Relaxed structures: P63/mmc Mg(0001) on Pm-3m NdB6(111)

13 cells of Mg(0001) on 4 of NdB6(111), with [2-750] along [10-1]; the film is strained by +3.0% and +3.0% in the plane and −1.4% along its normal. The learned potential PET-MAD placed the film on the substrate, for up to three pairs of terminations. DFT then relaxed up to 6 Å on each side of the interface, with the rest of the substrate held and the rest of the film rigid, and the same atoms of each slab alone.

The interface (B120Mg65Nd20), relaxed in r2SCAN+rVV10:
205
Lattice="11.6651 0 0 -5.8326 10.1023 0 0 0 35.84" pbc="T T F"
B 0.806 0.465 6.537
B 5.028 0.463 6.543
B 6.639 0.465 6.537
B 10.861 0.463 6.543
B 2.919 4.123 6.54
B 8.752 4.123 6.54
B -2.11 5.516 6.537
B 2.112 5.514 6.543
B 3.723 5.516 6.537
B 7.944 5.514 6.543
B 0.003 9.175 6.54
B 5.835 9.175 6.54
Nd -0.007 3.367 6.953
Nd 5.826 3.367 6.953
Nd -2.923 8.418 6.953
Nd 2.909 8.418 6.953
B 2.059 1.19 7.282
B 3.775 1.189 7.283
B 7.891 1.19 7.282
B 9.608 1.189 7.283
B 2.917 2.672 7.278
B 8.749 2.672 7.278
B -0.857 6.241 7.282
B 0.859 6.24 7.283
B 4.975 6.241 7.282
B 6.692 6.24 7.283
B 0 7.724 7.278
B 5.833 7.724 7.278
B 2.916 0.687 8.764
B 8.748 0.687 8.764
B 2.05 2.186 8.761
B 3.78 2.185 8.763
B 7.882 2.186 8.761
B 9.613 2.185 8.763
B -0.001 5.738 8.764
B 5.832 5.738 8.764
B -0.867 7.237 8.761
B 0.864 7.236 8.763
B 4.966 7.237 8.761
B 6.696 7.236 8.763
Nd -2.914 5.046 9.317
Nd 2.919 5.046 9.317
Nd -5.83 10.098 9.317
Nd 0.002 10.098 9.317
B -0.879 2.863 9.742
B 0.876 2.863 9.741
B 4.954 2.863 9.742
B 6.708 2.863 9.741
B -0.003 4.383 9.743
B 5.83 4.383 9.743
B -3.795 7.915 9.742
B -2.041 7.914 9.741
B 2.037 7.915 9.742
B 3.792 7.914 9.741
B -2.919 9.434 9.743
B 2.913 9.434 9.743
B 0.001 2.361 11.184
B 5.833 2.361 11.184
B -0.874 3.873 11.184
B 0.872 3.872 11.184
B 4.959 3.873 11.184
B 6.705 3.872 11.184
B -2.916 7.412 11.184
B 2.917 7.412 11.184
B -3.79 8.924 11.184
B -2.044 8.923 11.184
B 2.043 8.924 11.184
B 3.788 8.923 11.184
Nd 2.916 1.684 11.703
Nd 8.749 1.684 11.703
Nd 0 6.735 11.703
Nd 5.833 6.735 11.703
B -0.005 1.014 12.146
B 5.83 1.015 12.143
B -2.038 4.55 12.147
B 2.042 4.54 12.146
B 3.796 4.544 12.146
B 7.873 4.55 12.143
B -2.917 6.068 12.148
B 2.924 6.06 12.142
B -4.962 9.596 12.144
B -0.876 9.593 12.142
B 0.877 9.6 12.143
B 4.953 9.592 12.147
B 0.874 0.503 13.571
B 4.954 0.501 13.567
B 6.703 0.512 13.57
B 10.774 0.508 13.574
B 2.923 4.027 13.579
B 8.748 4.043 13.57
B -2.031 5.569 13.578
B 2.043 5.559 13.563
B 3.796 5.561 13.578
B 7.867 5.557 13.575
B 0.005 9.096 13.571
B 5.837 9.086 13.579
Nd 0.006 3.364 14.178
Nd 5.814 3.381 14.23
Nd -2.914 8.398 14.232
Nd 2.946 8.428 14.213
B 2.045 1.15 14.536
B 3.796 1.151 14.548
B 7.848 1.188 14.547
B 9.599 1.181 14.538
B 2.924 2.67 14.542
B 8.721 2.705 14.534
B -0.86 6.252 14.54
B 0.9 6.254 14.529
B 0.018 7.767 14.547
B 4.948 6.248 14.551
B 6.7 6.207 14.554
B 5.854 7.745 14.552
B 2.915 0.61 15.992
B 8.723 0.686 15.995
B 3.799 2.15 15.995
B 2.038 2.154 15.977
B 7.831 2.221 15.992
B 9.609 2.209 15.969
B 0.041 5.731 15.964
B 5.805 5.716 16.011
B 6.735 7.207 16.009
B -0.84 7.259 15.997
B 0.937 7.266 15.985
B 4.979 7.267 16.012
Nd -0.019 0.042 16.267
Nd 5.826 0.015 16.298
Nd -2.874 5.038 16.269
Nd 2.884 5.041 16.259
B -0.855 2.908 16.863
B 0.832 2.85 16.865
B 0.043 4.34 16.855
B 5.727 4.323 16.901
B -3.685 7.836 16.896
B 3.808 8.027 16.899
B 4.932 2.857 16.98
B 6.663 2.9 17.024
B -2.018 7.881 16.993
B 2.107 7.936 17.018
B -2.922 9.359 17.023
B 2.941 9.451 16.978
Mg 2.489 1.353 18.39
Mg 8.709 2.207 18.373
Mg 0.45 6.537 18.351
Mg 5.714 1.77 19.132
Mg 0.003 3.383 19.058
Mg 6.699 4.83 19.054
Mg 3.735 6.951 19.064
Mg -4.609 8.417 19.057
Mg -1.47 9.11 19.129
Mg 1.595 9.323 19.127
Mg 3.74 3.976 19.184
Mg -2.402 6.288 19.187
Mg 4.501 9.919 19.206
Mg 0.438 1.481 21.455
Mg -1.855 3.947 21.463
Mg 1.435 4.687 21.451
Mg 8.866 0.876 21.559
Mg 3.567 2.21 21.569
Mg 6.698 3.133 21.626
Mg 4.561 5.428 21.641
Mg 7.611 6.297 21.646
Mg -0.78 7.048 21.562
Mg 2.287 7.806 21.625
Mg -3.145 9.293 21.63
Mg 5.831 0.003 21.688
Mg 5.35 8.5 21.653
Mg 10.769 0.263 24.126
Mg 2.244 1.04 24.126
Mg 5.385 1.817 24.126
Mg 8.525 2.594 24.126
Mg 0.001 3.371 24.126
Mg 3.141 4.148 24.126
Mg 6.282 4.925 24.126
Mg -2.243 5.702 24.126
Mg 0.898 6.479 24.126
Mg 4.039 7.257 24.126
Mg -4.486 8.034 24.126
Mg -1.345 8.811 24.126
Mg 1.795 9.588 24.126
Mg 8.975 0.776 26.705
Mg 0.451 1.553 26.705
Mg 3.591 2.33 26.705
Mg 6.732 3.107 26.705
Mg -1.793 3.884 26.705
Mg 1.348 4.661 26.705
Mg 4.488 5.438 26.705
Mg 7.629 6.215 26.705
Mg -0.896 6.992 26.705
Mg 2.245 7.769 26.705
Mg 5.386 8.546 26.705
Mg -3.139 9.323 26.705
Mg 0.002 10.101 26.705
Mg 10.77 0.261 29.285
Mg 2.245 1.038 29.285
Mg 5.386 1.816 29.285
Mg 8.527 2.593 29.285
Mg 0.002 3.37 29.285
Mg 3.143 4.147 29.285
Mg 6.283 4.924 29.285
Mg -2.241 5.701 29.285
Mg 0.899 6.478 29.285
Mg 4.04 7.255 29.285
Mg -4.485 8.032 29.285
Mg -1.344 8.809 29.285
Mg 1.797 9.587 29.285

The strained slab of P63/mmc Mg(0001) alone (Mg65), relaxed in r2SCAN+rVV10:
65
Lattice="11.6651 0 0 -5.8326 10.1023 0 0 0 24" pbc="T T F"
Mg 10.767 0.253 6.857
Mg 2.243 1.028 6.857
Mg 5.386 1.806 6.858
Mg 8.524 2.584 6.856
Mg 0 3.361 6.858
Mg 3.139 4.136 6.857
Mg 6.281 4.912 6.856
Mg -2.243 5.692 6.856
Mg 0.897 6.466 6.857
Mg 4.037 7.245 6.858
Mg -4.486 8.024 6.857
Mg -1.345 8.799 6.859
Mg 1.795 9.577 6.857
Mg 8.972 0.773 9.43
Mg 0.447 1.549 9.431
Mg 3.587 2.325 9.429
Mg 6.729 3.101 9.432
Mg -1.796 3.88 9.429
Mg 1.347 4.656 9.43
Mg 4.487 5.432 9.43
Mg 7.627 6.21 9.428
Mg -0.897 6.986 9.431
Mg 2.243 7.764 9.429
Mg 5.383 8.542 9.43
Mg -3.142 9.318 9.432
Mg -0.002 10.096 9.43
Mg 10.768 0.251 11.985
Mg 2.243 1.028 11.985
Mg 5.384 1.805 11.985
Mg 8.524 2.582 11.985
Mg 0 3.359 11.985
Mg 3.14 4.136 11.985
Mg 6.281 4.914 11.985
Mg -2.243 5.691 11.985
Mg 0.897 6.468 11.985
Mg 4.038 7.245 11.985
Mg -4.487 8.022 11.985
Mg -1.346 8.799 11.985
Mg 1.794 9.576 11.985
Mg 8.974 0.764 14.564
Mg 0.45 1.541 14.564
Mg 3.59 2.318 14.564
Mg 6.731 3.095 14.564
Mg -1.794 3.872 14.564
Mg 1.347 4.649 14.564
Mg 4.487 5.426 14.564
Mg 7.628 6.203 14.564
Mg -0.896 6.981 14.564
Mg 2.244 7.758 14.564
Mg 5.385 8.535 14.564
Mg -3.14 9.312 14.564
Mg 0.001 10.089 14.564
Mg 10.769 0.25 17.144
Mg 2.244 1.027 17.144
Mg 5.385 1.804 17.144
Mg 8.526 2.581 17.144
Mg 0.001 3.358 17.144
Mg 3.142 4.135 17.144
Mg 6.282 4.912 17.144
Mg -2.242 5.689 17.144
Mg 0.898 6.466 17.144
Mg 4.039 7.244 17.144
Mg -4.486 8.021 17.144
Mg -1.345 8.798 17.144
Mg 1.796 9.575 17.144
